Relaxed point defects in NaMgSiTeSe2 (C2/m)

Each is one defect in a periodic cell, named by the atoms that it adds and removes. Nearby atoms may have rearranged, and its site needn't be the most stable one. Unless it was free, the lattice is the bulk crystal's, which may come from another functional.

Te in place of one Si atom (Mg8Na8Se16Si7Te9, charge +4), loosely relaxed in r2SCAN:
48
Lattice="-5.4668 -5.8176 7.4617 -5.4668 5.8176 7.4617 -8.2674 -5.8176 -7.9295" pbc="T T T"
Te -8.52 -6.119 -5.946
Na -9.283 -2.967 -4.142
Te -8.049 -5.787 -3.138
Se -11.39 -7.753 -2.219
Se -11.442 -3.835 -2.074
Si -10.32 -5.794 -1.914
Se -7.989 -1.93 -1.801
Mg -10.252 -2.058 -0.257
Mg -6.783 -3.656 -0.074
Mg -3.633 -2.04 -0.008
Si -9.911 -5.874 0.421
Si -6.903 -0.053 1.083
Se -12.463 -8.697 1.216
Se -8.888 -7.695 1.226
Te -12.329 -6.113 1.331
Se -9.162 -3.936 1.264
Se -12.515 -2.47 1.288
Se -5.851 -1.988 1.65
Te -9.292 0.07 1.805
Te -2.969 0.132 2.068
Na -14.747 -3.078 3.432
Na -11.228 -3.644 3.599
Na -7.997 -2.334 3.583
Na -11.175 -8.101 3.657
Na -4.468 -3.531 3.653
Na -7.928 2.433 3.652
Te -6.64 0.068 5.325
Te -9.982 -5.848 5.471
Te -16.859 -5.747 5.543
Se -13.355 -3.868 5.717
Se -10.065 -1.929 5.659
Se -10.127 1.929 5.719
Se -6.635 -3.951 5.847
Se -6.608 3.971 6.072
Si -8.996 0.017 6.195
Si -12.349 -5.84 6.254
Mg -5.578 -1.903 7.115
Mg -15.675 -3.582 7.201
Mg -8.927 -3.748 7.304
Mg -5.52 1.887 7.347
Mg -12.024 -2.219 7.429
Si -8.869 0.013 8.468
Se -7.745 -1.894 8.946
Se -7.767 1.939 8.978
Se -11.023 -4.081 9.172
Te -11.244 -0.03 9.233
Na -9.881 -2.186 11.187
Si -10.982 0.042 13.859

Te in place of one Si atom (Mg8Na8Se16Si7Te9, charge -2), relaxed in r2SCAN:
48
Lattice="-5.4668 -5.8176 7.4617 -5.4668 5.8176 7.4617 -8.2674 -5.8176 -7.9295" pbc="T T T"
Na -9.25 -3.739 -4.363
Se -11.353 -7.719 -2.192
Te -7.871 -5.815 -2.188
Se -11.361 -3.92 -2.193
Se -8.06 -1.921 -1.885
Si -10.291 -5.817 -1.581
Mg -10.427 -2.062 -0.283
Mg -6.903 -3.754 -0.238
Mg -3.452 -2.072 -0.093
Si -10.238 -5.815 0.711
Si -6.852 0 0.982
Se -12.538 -8.94 1.26
Se -9.109 -7.696 1.309
Se -9.113 -3.93 1.305
Se -12.541 -2.689 1.256
Te -12.654 -5.817 1.377
Te -2.425 -0.001 1.449
Se -5.779 -1.967 1.482
Te -12.667 0.002 1.496
Te -9.275 0.006 1.697
Na -14.709 -2.082 3.111
Na -11.327 -8.004 3.544
Na -11.33 -3.631 3.538
Na -7.893 -2.425 3.565
Na -7.887 2.428 3.562
Na -4.425 -3.725 3.788
Te -10.073 -5.818 5.301
Te -6.63 -0.004 5.325
Te -17.043 -5.82 5.434
Se -13.523 -3.891 5.584
Se -10.043 -1.943 5.669
Se -10.039 1.943 5.668
Se -6.54 -3.922 6.008
Se -6.538 3.919 6.009
Si -12.436 -5.816 6.148
Si -8.979 -0.001 6.215
Si -5.732 -5.816 7.174
Mg -15.893 -3.754 7.183
Mg -12.366 -2.059 7.229
Mg -5.485 -1.911 7.316
Mg -5.485 1.908 7.315
Mg -8.918 -3.747 7.368
Si -8.895 0.001 8.51
Se -11.24 -3.855 8.944
Se -7.788 -1.883 9.049
Se -7.79 1.884 9.054
Te -11.282 0.004 9.227
Na -9.888 -2.092 11.251

Te in place of one Si atom (Mg8Na8Se16Si7Te9, charge -4), loosely relaxed in r2SCAN:
48
Lattice="-5.4668 -5.8176 7.4617 -5.4668 5.8176 7.4617 -8.2674 -5.8176 -7.9295" pbc="T T T"
Te -7.409 -4.75 -4.496
Se -11.302 -7.761 -2.248
Se -11.368 -4.001 -2.135
Te -7.886 -5.886 -1.755
Se -7.911 -1.992 -1.672
Si -10.362 -5.883 -1.443
Mg -10.461 -2.021 -0.414
Mg -3.271 -2.115 -0.187
Mg -6.855 -3.793 0.004
Se -12.567 -9.739 0.474
Si -10.344 -5.914 0.846
Se -12.681 -2.068 0.888
Si -6.784 -0.029 1.004
Se -9.236 -7.848 1.347
Te -2.355 -0.012 1.33
Se -9.267 -3.95 1.367
Te -12.727 -5.948 1.569
Se -5.706 -1.959 1.566
Te -9.177 -0.026 1.729
Na -14.659 -1.576 2.974
Na -11.527 -3.415 3.214
Na -14.906 -8.312 3.498
Na -11.327 -8.114 3.485
Na -7.91 -2.43 3.599
Na -7.953 2.298 3.596
Na -4.394 -3.78 3.827
Te -16.615 -5.987 4.935
Te -10.062 -5.815 5.174
Te -6.629 -0.06 5.396
Se -13.364 -3.888 5.6
Se -6.625 -3.924 5.614
Se -10.121 -1.929 5.681
Se -6.669 3.668 5.703
Se -10.101 1.911 5.793
Si -12.325 -5.837 6.176
Si -8.992 -0.022 6.234
Mg -15.732 -3.97 6.823
Mg -8.785 -3.866 7.096
Mg -5.649 -2.115 7.194
Mg -5.516 2.006 7.332
Mg -12.32 -2.146 7.409
Si -8.862 -0.043 8.516
Se -7.849 -2.028 8.934
Se -11.167 -3.917 9.001
Se -7.752 1.84 9.086
Te -11.241 -0.053 9.321
Na -10.048 -2.256 11.283
Si -11.037 -0.139 14.587

Te in place of one Si atom (Mg8Na8Se16Si7Te9, charge +1, atomic moments summing to 0.6 μB), relaxed in r2SCAN:
48
Lattice="-5.4668 -5.8176 7.4617 -5.4668 5.8176 7.4617 -8.2674 -5.8176 -7.9295" pbc="T T T"
Te -8.131 -5.821 -6.354
Na -9.274 -3.285 -4.141
Te -7.936 -5.832 -2.414
Se -11.424 -7.737 -2.107
Se -11.416 -3.892 -2.149
Se -8.008 -1.926 -1.886
Si -10.306 -5.811 -1.64
Mg -6.822 -3.8 -0.296
Mg -10.309 -2.158 -0.291
Mg -3.492 -2.035 -0.093
Si -10.142 -5.786 0.657
Si -6.882 0 0.962
Se -12.576 -9.144 1.165
Se -12.586 -2.725 1.239
Se -9.121 -7.707 1.279
Se -9.027 -3.918 1.27
Te -12.522 -5.664 1.499
Se -5.753 -1.928 1.478
Te -9.269 -0.004 1.739
Te -2.58 0.01 1.989
Na -14.75 -2.529 3.336
Na -11.264 -8.09 3.507
Na -7.891 -2.401 3.548
Na -7.913 2.398 3.53
Na -11.204 -3.555 3.565
Na -4.451 -3.558 3.662
Te -16.862 -5.844 5.312
Te -6.599 -0.013 5.305
Te -10.018 -5.83 5.386
Se -13.474 -3.89 5.579
Se -10.02 1.946 5.638
Se -10.028 -1.946 5.658
Se -6.614 -3.925 5.885
Se -6.627 3.962 5.862
Si -12.404 -5.818 6.14
Si -8.961 -0.002 6.159
Mg -15.771 -3.717 7.149
Mg -12.32 -2.011 7.18
Mg -5.553 1.928 7.195
Mg -5.521 -1.901 7.29
Mg -8.96 -3.787 7.385
Si -8.874 -0.001 8.445
Se -11.258 -3.868 8.93
Se -7.748 -1.901 8.973
Se -7.755 1.903 8.962
Te -11.241 0.011 9.21
Na -9.915 -2.257 11.106
Si -10.969 0.015 13.922

Te in place of one Si atom (Mg8Na8Se16Si7Te9, charge -1, atomic moments summing to 0.6 μB), relaxed in r2SCAN:
48
Lattice="-5.4668 -5.8176 7.4617 -5.4668 5.8176 7.4617 -8.2674 -5.8176 -7.9295" pbc="T T T"
Na -9.259 -3.537 -4.255
Te -7.887 -5.824 -2.307
Se -11.379 -7.733 -2.141
Se -11.379 -3.901 -2.138
Se -8.049 -1.924 -1.899
Si -10.29 -5.818 -1.597
Mg -6.872 -3.781 -0.278
Mg -10.385 -2.126 -0.25
Mg -3.421 -1.954 0.063
Si -10.205 -5.814 0.701
Si -6.924 0.001 0.966
Se -12.572 -8.956 1.229
Se -12.572 -2.675 1.229
Te -13.13 0.001 1.219
Se -9.068 -7.69 1.294
Se -9.068 -3.939 1.291
Te -12.579 -5.813 1.457
Se -5.861 -1.963 1.485
Te -9.32 0.007 1.723
Te -2.664 0.004 2.013
Na -14.724 -2.29 3.21
Na -11.281 -8.034 3.535
Na -11.284 -3.613 3.528
Na -7.923 -2.432 3.595
Na -7.925 2.438 3.587
Na -4.438 -3.555 3.689
Te -16.837 -5.82 5.247
Te -6.622 0.001 5.33
Te -10.044 -5.82 5.406
Se -13.513 -3.889 5.565
Se -10.006 -1.975 5.712
Se -10.002 1.977 5.717
Se -6.557 -3.955 5.99
Se -6.558 3.958 5.992
Si -12.446 -5.816 6.138
Si -8.977 0 6.216
Mg -15.852 -3.687 7.212
Mg -12.338 -2.035 7.189
Mg -5.492 -1.879 7.316
Mg -5.492 1.882 7.317
Mg -8.887 -3.86 7.52
Si -8.878 0 8.504
Se -11.325 -3.855 8.946
Se -7.75 -1.886 9.027
Se -7.75 1.885 9.027
Te -11.248 0.002 9.255
Na -9.904 -2.271 11.157
Si -10.868 0.002 14.124

Te in place of one Si atom (Mg8Na8Se16Si7Te9, charge -3, atomic moments summing to 0.6 μB), relaxed in r2SCAN:
48
Lattice="-5.4668 -5.8176 7.4617 -5.4668 5.8176 7.4617 -8.2674 -5.8176 -7.9295" pbc="T T T"
Te -7.427 -4.759 -4.508
Se -11.306 -7.762 -2.215
Se -11.357 -3.991 -2.12
Te -7.873 -5.888 -1.762
Se -7.956 -1.972 -1.69
Si -10.35 -5.878 -1.441
Mg -10.42 -2.047 -0.37
Mg -3.294 -2.108 -0.185
Mg -6.854 -3.782 -0.027
Se -12.627 -9.825 0.453
Si -10.342 -5.913 0.845
Se -12.701 -2.001 0.841
Si -6.79 -0.032 0.994
Se -9.254 -7.861 1.348
Te -2.285 -0.015 1.309
Se -9.263 -3.954 1.38
Se -5.693 -1.959 1.541
Te -12.734 -5.945 1.55
Te -9.17 -0.023 1.75
Na -14.675 -1.635 3.004
Na -11.524 -3.382 3.202
Na -14.931 -8.323 3.491
Na -11.333 -8.115 3.487
Na -7.882 -2.483 3.611
Na -7.926 2.357 3.608
Na -4.396 -3.731 3.788
Te -16.83 -5.982 5.075
Te -10.07 -5.82 5.179
Te -6.62 -0.049 5.377
Se -13.406 -3.902 5.574
Se -6.578 -3.988 5.67
Se -10.095 -1.938 5.656
Se -10.071 1.923 5.76
Se -6.592 3.763 5.768
Si -12.342 -5.83 6.165
Si -8.985 -0.022 6.217
Mg -15.725 -3.943 6.889
Mg -8.8 -3.863 7.105
Mg -5.619 -2.089 7.198
Mg -5.493 1.984 7.343
Mg -12.321 -2.161 7.387
Si -8.867 -0.041 8.501
Se -7.838 -2.017 8.929
Se -11.147 -3.928 8.973
Se -7.75 1.838 9.081
Te -11.241 -0.051 9.306
Na -10.035 -2.306 11.225
Si -11.014 -0.145 14.596

Te in place of one Se atom (Mg8Na8Se15Si8Te9, charge +2), relaxed in r2SCAN:
48
Lattice="-5.4668 -5.8176 7.4617 -5.4668 5.8176 7.4617 -8.2674 -5.8176 -7.9295" pbc="T T T"
Na -9.332 -3.316 -4.048
Te -7.971 -5.816 -2.318
Se -11.538 -7.681 -2.185
Se -11.488 -3.919 -2.067
Se -7.995 -1.932 -1.852
Si -10.347 -5.823 -1.583
Mg -10.339 -2.179 -0.399
Mg -6.897 -3.833 -0.222
Mg -3.451 -2.027 -0.086
Si -10.261 -5.937 0.708
Si -13.531 -0.233 0.796
Si -6.881 0.075 0.974
Se -9.087 -7.825 1.208
Se -12.609 -2.265 1.198
Se -9.203 -4.003 1.319
Te -12.639 -6.105 1.505
Se -5.963 -1.907 1.574
Te -11.637 1.408 1.55
Te -9.353 -0.33 1.874
Te -2.123 0.107 2.079
Na -14.754 -2.375 3.293
Na -11.259 -3.549 3.44
Na -11.228 -7.925 3.642
Na -4.446 -3.555 3.649
Na -7.89 2.548 3.615
Na -7.861 -2.759 3.748
Te -16.791 -5.874 5.088
Te -6.671 0.068 5.294
Te -9.984 -5.798 5.523
Se -13.367 -3.858 5.473
Se -10.026 -1.947 5.693
Se -10.079 1.964 5.696
Se -6.585 3.968 5.836
Se -6.487 -3.88 6.001
Si -12.421 -5.808 6.152
Si -8.996 0.023 6.194
Mg -15.696 -3.61 6.659
Mg -12.281 -1.96 7.195
Mg -5.584 -1.714 7.233
Mg -5.568 1.967 7.335
Mg -8.88 -3.771 7.446
Si -8.882 0.038 8.481
Se -11.269 -3.842 8.981
Se -7.763 -1.883 9.011
Se -7.782 1.973 8.997
Te -11.252 0.041 9.257
Na -9.926 -2.284 11.144
Si -10.853 -0.008 13.901

Te in place of one Se atom (Mg8Na8Se15Si8Te9, charge +4), loosely relaxed in r2SCAN:
48
Lattice="-5.4668 -5.8176 7.4617 -5.4668 5.8176 7.4617 -8.2674 -5.8176 -7.9295" pbc="T T T"
Te -9.719 -5.342 -5.155
Te -8.269 -5.858 -2.852
Se -11.626 -7.74 -2.207
Se -11.529 -3.898 -2.132
Se -7.931 -1.947 -1.782
Si -10.5 -5.848 -1.664
Mg -10.329 -2.22 -0.393
Mg -3.605 -2.199 -0.243
Mg -6.787 -3.661 -0.06
Si -10.219 -5.939 0.62
Si -13.242 -0.274 0.897
Si -6.798 0.044 1.026
Se -9.055 -7.805 1.146
Se -9.171 -4.023 1.239
Se -12.567 -2.379 1.215
Te -12.617 -6.088 1.428
Se -5.791 -1.886 1.641
Te -11.376 1.31 1.627
Te -9.2 -0.423 1.949
Na -14.777 -2.771 3.259
Na -14.949 -8.158 3.432
Na -11.265 -3.705 3.41
Na -11.248 -7.861 3.579
Na -7.899 2.575 3.618
Na -4.471 -3.665 3.672
Na -7.853 -2.935 3.746
Te -16.842 -5.88 5.167
Te -6.728 0.042 5.241
Te -9.944 -5.806 5.543
Se -13.332 -3.858 5.546
Se -10.23 -1.868 5.569
Se -10.224 1.919 5.582
Se -6.633 3.966 5.933
Se -6.557 -3.924 6.134
Si -9.067 0.029 6.1
Si -12.373 -5.808 6.205
Mg -15.692 -3.594 6.666
Mg -9.079 -3.59 7.216
Mg -5.637 -1.708 7.219
Mg -5.579 1.92 7.305
Mg -12.158 -2.173 7.408
Si -8.968 0.055 8.388
Se -7.877 -1.88 8.895
Se -7.844 1.969 8.921
Se -11.111 -3.926 9.083
Te -11.332 0.038 9.186
Na -10.052 -2.182 11.187
Si -10.908 -0.031 14.028

Te in place of one Se atom (Mg8Na8Se15Si8Te9, charge -2), relaxed in r2SCAN:
48
Lattice="-5.4668 -5.8176 7.4617 -5.4668 5.8176 7.4617 -8.2674 -5.8176 -7.9295" pbc="T T T"
Si -8.33 -5.942 -6.668
Na -9.387 -3.627 -3.914
Te -7.548 -5.857 -2.119
Si -10.351 -5.823 -2.107
Se -11.517 -8.05 -1.985
Se -11.537 -3.609 -1.932
Se -8.001 -1.917 -1.902
Mg -13.686 -7.842 -0.515
Mg -13.702 -3.807 -0.478
Mg -6.882 -3.846 -0.273
Mg -10.349 -2.015 -0.285
Mg -3.394 -2.07 -0.036
Si -10.207 -5.83 0.273
Si -6.808 -0.033 0.937
Se -9.16 -7.712 1.185
Se -9.177 -3.937 1.192
Te -12.52 -5.828 1.338
Se -12.704 -2.023 1.334
Te -12.592 -9.719 1.462
Se -5.748 -1.994 1.451
Te -9.166 -0.01 1.744
Te -2.463 -0.065 1.934
Na -11.293 -3.612 3.394
Na -11.248 -7.899 3.49
Na -7.869 -2.436 3.547
Na -14.78 -2.201 3.499
Na -7.9 2.388 3.523
Na -4.406 -3.577 3.738
Te -16.877 -5.848 5.232
Te -9.979 -5.819 5.379
Te -6.531 -0.024 5.406
Se -13.436 -3.914 5.543
Se -9.901 -2 5.715
Se -9.913 1.956 5.72
Se -6.67 3.897 5.821
Se -6.655 -3.956 5.865
Si -12.369 -5.833 6.108
Si -8.882 -0.02 6.237
Mg -15.727 -3.811 7.093
Mg -12.316 -1.998 7.214
Mg -8.859 -3.812 7.436
Si -8.801 -0.037 8.534
Se -11.205 -3.895 8.927
Se -7.696 -1.957 9.076
Se -7.703 1.885 9.08
Te -11.152 -0.021 9.358
Na -9.899 -2.299 11.222
Si -10.997 -0.039 13.887

Te in place of one Se atom (Mg8Na8Se15Si8Te9, charge +3, atomic moments summing to 0.6 μB), relaxed in r2SCAN:
48
Lattice="-5.4668 -5.8176 7.4617 -5.4668 5.8176 7.4617 -8.2674 -5.8176 -7.9295" pbc="T T T"
Te -10.093 -5.711 -5.209
Te -8.38 -5.836 -3.011
Se -11.592 -7.762 -2.13
Se -11.517 -3.867 -2.052
Se -7.91 -1.956 -1.758
Si -10.499 -5.837 -1.633
Mg -3.571 -2.22 -0.304
Mg -10.286 -2.084 -0.318
Mg -6.72 -3.636 0.026
Si -10.17 -5.883 0.646
Si -13.487 -0.19 0.842
Si -6.736 -0.008 1.053
Se -9.096 -7.806 1.189
Se -12.565 -2.212 1.211
Se -9.128 -3.958 1.265
Te -12.577 -5.949 1.438
Te -11.958 -9.96 1.492
Se -5.546 -1.877 1.595
Te -9.135 -0.159 1.852
Na -14.731 -2.927 3.293
Na -14.846 -8.577 3.439
Na -11.225 -3.608 3.411
Na -11.229 -7.837 3.59
Na -7.935 2.401 3.553
Na -4.484 -3.663 3.701
Na -7.836 -2.535 3.652
Te -16.887 -5.879 5.167
Te -6.69 0.02 5.3
Te -9.916 -5.802 5.476
Se -13.328 -3.882 5.612
Se -10.226 -1.873 5.589
Se -10.251 1.862 5.59
Se -6.65 3.91 5.86
Se -6.587 -3.904 5.995
Si -9.047 0.004 6.124
Si -12.311 -5.83 6.229
Mg -15.694 -3.688 6.796
Mg -9.033 -3.603 7.188
Mg -5.57 -1.796 7.292
Mg -5.537 1.954 7.358
Mg -12.159 -2.205 7.461
Si -8.912 0.001 8.411
Se -7.805 -1.93 8.925
Se -7.819 1.936 8.919
Se -11.015 -3.957 9.055
Te -11.28 -0.011 9.221
Na -10.001 -2.256 11.191
Si -10.995 -0.034 13.95

Se in place of one Na atom (Mg8Na7Se17Si8Te8, charge +1), loosely relaxed in r2SCAN:
48
Lattice="-5.4668 -5.8176 7.4617 -5.4668 5.8176 7.4617 -8.2674 -5.8176 -7.9295" pbc="T T T"
Se -9.244 -3.762 -4.117
Te -8.286 -5.513 -2.521
Se -11.479 -7.736 -2.099
Se -11.717 -3.885 -1.803
Se -8.002 -1.873 -1.833
Si -10.58 -5.776 -1.437
Mg -13.711 -7.839 -0.482
Mg -3.587 -2.186 -0.396
Mg -13.834 -3.831 -0.328
Mg -10.327 -2.021 -0.343
Mg -6.851 -3.72 -0.163
Si -13.463 0.055 0.623
Si -10.267 -5.829 0.826
Se -12.305 -9.696 0.965
Si -6.757 -0.013 0.953
Se -9.138 -7.76 1.247
Se -9.159 -3.891 1.306
Se -12.565 -1.912 1.267
Se -5.605 -1.921 1.428
Te -12.635 -5.852 1.667
Te -9.123 -0.007 1.691
Te -2.01 0.332 2.197
Na -14.752 -2.442 3.315
Na -11.578 -8.275 3.376
Na -11.266 -3.506 3.405
Na -7.885 2.403 3.546
Na -7.88 -2.346 3.555
Na -4.507 -3.515 3.681
Te -16.869 -5.867 4.974
Te -9.955 -5.823 5.324
Te -6.638 -0.012 5.402
Se -10.188 1.847 5.538
Se -13.366 -3.793 5.595
Se -10.163 -1.918 5.666
Se -6.605 -3.895 5.797
Se -6.631 3.876 5.847
Si -12.32 -5.775 6.124
Si -9.003 -0.013 6.145
Mg -15.664 -3.833 6.948
Mg -8.91 -3.708 7.265
Mg -12.173 -2.185 7.497
Si -8.907 0.043 8.434
Se -7.765 -1.866 8.943
Se -11.039 -3.972 9.022
Se -7.859 2.024 8.964
Te -11.274 -0.004 9.232
Na -9.654 -2.457 11.187
Si -10.97 -0.016 13.749

Se in place of one Na atom (Mg8Na7Se17Si8Te8, charge +3), loosely relaxed in r2SCAN:
48
Lattice="-5.4668 -5.8176 7.4617 -5.4668 5.8176 7.4617 -8.2674 -5.8176 -7.9295" pbc="T T T"
Si -8.189 -5.926 -6.734
Se -9.28 -3.943 -4.152
Te -8.077 -5.755 -2.673
Se -11.284 -3.937 -2.289
Se -11.47 -7.854 -1.994
Se -7.963 -1.852 -1.945
Si -10.391 -5.922 -1.576
Mg -3.617 -2.155 -0.415
Mg -10.248 -1.947 -0.394
Mg -6.8 -3.658 -0.203
Si -10.203 -5.78 0.697
Si -6.792 0.021 0.92
Se -9.139 -3.843 1.191
Se -12.58 -2.034 1.162
Se -9.146 -7.717 1.27
Te -12.602 -5.775 1.438
Se -5.628 -1.868 1.437
Se -12.763 -9.763 1.463
Te -9.185 0.041 1.656
Te -2.246 0.09 2.283
Na -14.759 -2.741 3.313
Na -11.277 -7.961 3.414
Na -11.235 -3.483 3.382
Na -7.89 -2.334 3.549
Na -7.894 2.347 3.546
Na -4.546 -3.488 3.703
Te -16.902 -5.796 5.187
Te -9.922 -5.761 5.329
Te -6.598 0.03 5.424
Se -10.169 1.868 5.523
Se -13.335 -3.756 5.592
Se -10.147 -1.872 5.654
Se -6.629 3.921 5.819
Se -6.629 -3.834 5.895
Si -12.298 -5.753 6.085
Si -8.986 0.018 6.166
Mg -15.559 -3.789 7.047
Mg -8.964 -3.662 7.306
Mg -12.153 -2.15 7.505
Mg -5.523 -1.937 7.488
Mg -5.673 2.03 7.492
Si -8.936 0.064 8.46
Se -11.081 -3.951 9.035
Se -7.804 -1.848 9.037
Se -7.898 2.056 8.955
Te -11.309 0.062 9.22
Na -9.959 -2.15 11.143
Si -11.034 0.042 13.845

Se in place of one Na atom (Mg8Na7Se17Si8Te8, charge -1), loosely relaxed in r2SCAN:
48
Lattice="-5.4668 -5.8176 7.4617 -5.4668 5.8176 7.4617 -8.2674 -5.8176 -7.9295" pbc="T T T"
Si -8.251 -5.792 -6.792
Te -7.928 -5.804 -2.245
Se -11.367 -7.718 -2.078
Se -11.495 -3.905 -1.865
Se -8.105 -1.933 -1.774
Si -10.303 -5.781 -1.471
Mg -13.592 -7.846 -0.584
Mg -13.696 -3.843 -0.392
Mg -10.353 -2.013 -0.28
Mg -6.866 -3.838 -0.212
Mg -3.372 -2.001 -0.114
Si -10.207 -5.839 0.807
Si -6.812 -0.013 0.938
Se -12.525 -9.727 1.046
Se -9.154 -7.793 1.313
Se -12.627 -1.906 1.259
Se -9.117 -3.904 1.361
Se -5.706 -1.954 1.434
Te -12.552 -5.844 1.598
Te -9.177 0.001 1.734
Te -2.364 0.011 1.893
Se -15.051 -7.916 3.003
Na -14.728 -2.275 3.328
Na -11.313 -3.518 3.44
Na -11.929 -8.437 3.454
Na -7.872 -2.342 3.562
Na -7.914 2.456 3.552
Na -4.436 -3.524 3.674
Te -16.912 -5.787 5.119
Te -10.054 -5.897 5.27
Te -6.572 0.015 5.357
Se -13.468 -3.908 5.549
Se -6.638 -3.919 5.746
Se -10.034 -1.953 5.68
Se -10.042 1.944 5.659
Se -6.563 3.841 5.788
Si -12.408 -5.844 6.116
Si -8.943 0.005 6.144
Mg -15.767 -3.842 7.065
Mg -12.38 -2.008 7.21
Mg -8.953 -3.979 7.26
Si -8.837 0.03 8.431
Se -7.641 -1.947 8.719
Se -11.186 -3.885 8.88
Se -7.735 1.917 9.02
Te -11.159 -0.061 9.294
Na -9.615 -2.564 11.181
Si -10.998 -0.017 13.786

Se in place of one Na atom (Mg8Na7Se17Si8Te8, charge -3), loosely relaxed in r2SCAN:
48
Lattice="-5.4668 -5.8176 7.4617 -5.4668 5.8176 7.4617 -8.2674 -5.8176 -7.9295" pbc="T T T"
Si -8.28 -5.724 -6.971
Se -9.646 -4.527 -3.761
Na -6.872 -3.744 -3.722
Se -11.368 -7.51 -2.131
Se -8.061 -1.916 -1.826
Te -7.567 -6.02 -1.696
Si -10.207 -5.447 -1.746
Se -11.741 -3.625 -1.515
Mg -3.332 -2.026 -0.404
Mg -13.813 -3.762 -0.168
Mg -10.288 -1.917 -0.238
Mg -6.896 -3.797 -0.094
Si -10.262 -5.744 0.602
Se -12.611 -9.624 0.942
Si -6.791 0.016 0.922
Se -9.324 -7.75 1.279
Se -9.183 -3.854 1.418
Se -5.702 -1.926 1.423
Se -12.674 -1.713 1.353
Te -2.469 -0.08 1.378
Te -12.604 -5.817 1.541
Te -9.164 0.063 1.714
Na -11.382 -3.52 3.433
Na -14.676 -1.611 3.406
Na -7.83 -2.268 3.517
Na -7.951 2.547 3.49
Na -4.317 -3.365 3.69
Te -16.781 -5.727 5.004
Te -10.064 -5.817 5.212
Te -6.551 0.083 5.399
Se -13.449 -3.882 5.574
Se -6.524 -3.839 5.626
Se -9.899 -1.966 5.592
Se -9.997 1.952 5.596
Se -6.5 3.892 5.61
Si -12.386 -5.832 6.1
Si -8.921 0.009 6.155
Mg -15.825 -3.646 6.917
Mg -8.815 -3.767 7.181
Mg -5.407 -1.864 7.343
Mg -12.413 -2.141 7.508
Si -8.838 -0.017 8.445
Se -7.664 -1.903 8.894
Se -11.153 -3.89 8.978
Se -7.836 1.976 8.988
Te -11.111 -0.014 9.426
Na -9.198 -2.807 11.201
Si -10.917 0.012 13.6

Se in place of one Na atom (Mg8Na7Se17Si8Te8, charge +2, atomic moments summing to 0.6 μB), loosely relaxed in r2SCAN:
48
Lattice="-5.4668 -5.8176 7.4617 -5.4668 5.8176 7.4617 -8.2674 -5.8176 -7.9295" pbc="T T T"
Si -8.068 -5.823 -6.802
Se -9.267 -3.85 -4.129
Te -8.194 -5.599 -2.575
Se -11.464 -7.774 -2.051
Se -11.572 -3.868 -1.924
Se -7.992 -1.871 -1.877
Si -10.502 -5.82 -1.483
Mg -3.602 -2.19 -0.4
Mg -10.279 -1.992 -0.323
Mg -6.824 -3.705 -0.177
Si -10.21 -5.814 0.784
Si -6.766 -0.018 0.941
Se -12.449 -9.7 1.098
Se -12.58 -1.961 1.228
Se -9.125 -7.749 1.285
Se -9.131 -3.877 1.283
Se -5.61 -1.918 1.432
Te -12.601 -5.812 1.544
Te -9.143 -0.006 1.685
Te -2.104 0.244 2.225
Na -14.754 -2.556 3.313
Na -11.414 -8.131 3.405
Na -11.262 -3.508 3.412
Na -7.878 -2.345 3.555
Na -7.887 2.345 3.55
Na -4.51 -3.514 3.681
Te -16.897 -5.826 5.107
Te -9.959 -5.811 5.325
Te -6.615 -0.011 5.41
Se -10.175 1.841 5.533
Se -13.389 -3.788 5.616
Se -10.152 -1.913 5.663
Se -6.628 -3.876 5.821
Se -6.64 3.886 5.813
Si -12.325 -5.768 6.111
Si -8.991 -0.014 6.154
Mg -15.66 -3.799 7.07
Mg -8.938 -3.699 7.276
Mg -5.481 -1.997 7.441
Mg -12.158 -2.189 7.5
Mg -5.574 2.013 7.49
Si -8.901 0.045 8.443
Se -7.843 2.026 8.941
Se -11.055 -3.98 9.027
Se -7.772 -1.87 8.983
Te -11.271 0.012 9.228
Na -9.822 -2.317 11.161
Si -11.027 0 13.784

Se in place of one Na atom (Mg8Na7Se17Si8Te8, charge -2, atomic moments summing to 0.6 μB), loosely relaxed in r2SCAN:
48
Lattice="-5.4668 -5.8176 7.4617 -5.4668 5.8176 7.4617 -8.2674 -5.8176 -7.9295" pbc="T T T"
Si -8.264 -5.717 -6.957
Se -9.565 -5.007 -3.878
Na -6.842 -3.542 -3.737
Se -11.384 -7.606 -2.09
Se -8.081 -1.875 -1.798
Te -7.602 -5.846 -1.721
Si -10.264 -5.581 -1.691
Se -11.622 -3.676 -1.648
Mg -13.763 -3.751 -0.277
Mg -3.374 -2.011 -0.326
Mg -10.308 -1.916 -0.226
Mg -6.896 -3.71 -0.052
Si -10.277 -5.771 0.656
Si -6.801 0.056 0.927
Se -12.603 -9.627 0.97
Se -9.26 -7.732 1.286
Se -12.685 -1.752 1.306
Se -9.211 -3.852 1.41
Se -5.694 -1.876 1.446
Te -2.472 0.049 1.4
Te -12.63 -5.812 1.547
Te -9.179 0.081 1.718
Na -11.351 -3.535 3.418
Na -14.705 -2.078 3.392
Na -7.862 -2.261 3.523
Na -7.921 2.576 3.511
Na -4.365 -3.398 3.676
Te -16.797 -5.75 5.007
Te -10.048 -5.801 5.233
Te -6.563 0.073 5.386
Se -13.439 -3.843 5.575
Se -6.538 -3.831 5.625
Se -9.992 -1.893 5.627
Se -9.995 2 5.614
Se -6.518 3.89 5.682
Si -12.377 -5.801 6.099
Si -8.93 0.059 6.167
Mg -15.792 -3.7 6.996
Mg -8.85 -3.7 7.16
Mg -5.418 -1.891 7.344
Mg -12.355 -2.073 7.443
Si -8.83 0.026 8.458
Se -7.662 -1.87 8.89
Se -11.162 -3.85 8.961
Se -7.795 2.007 8.993
Te -11.126 0.01 9.396
Na -9.165 -2.762 11.134
Si -10.927 0.025 13.615
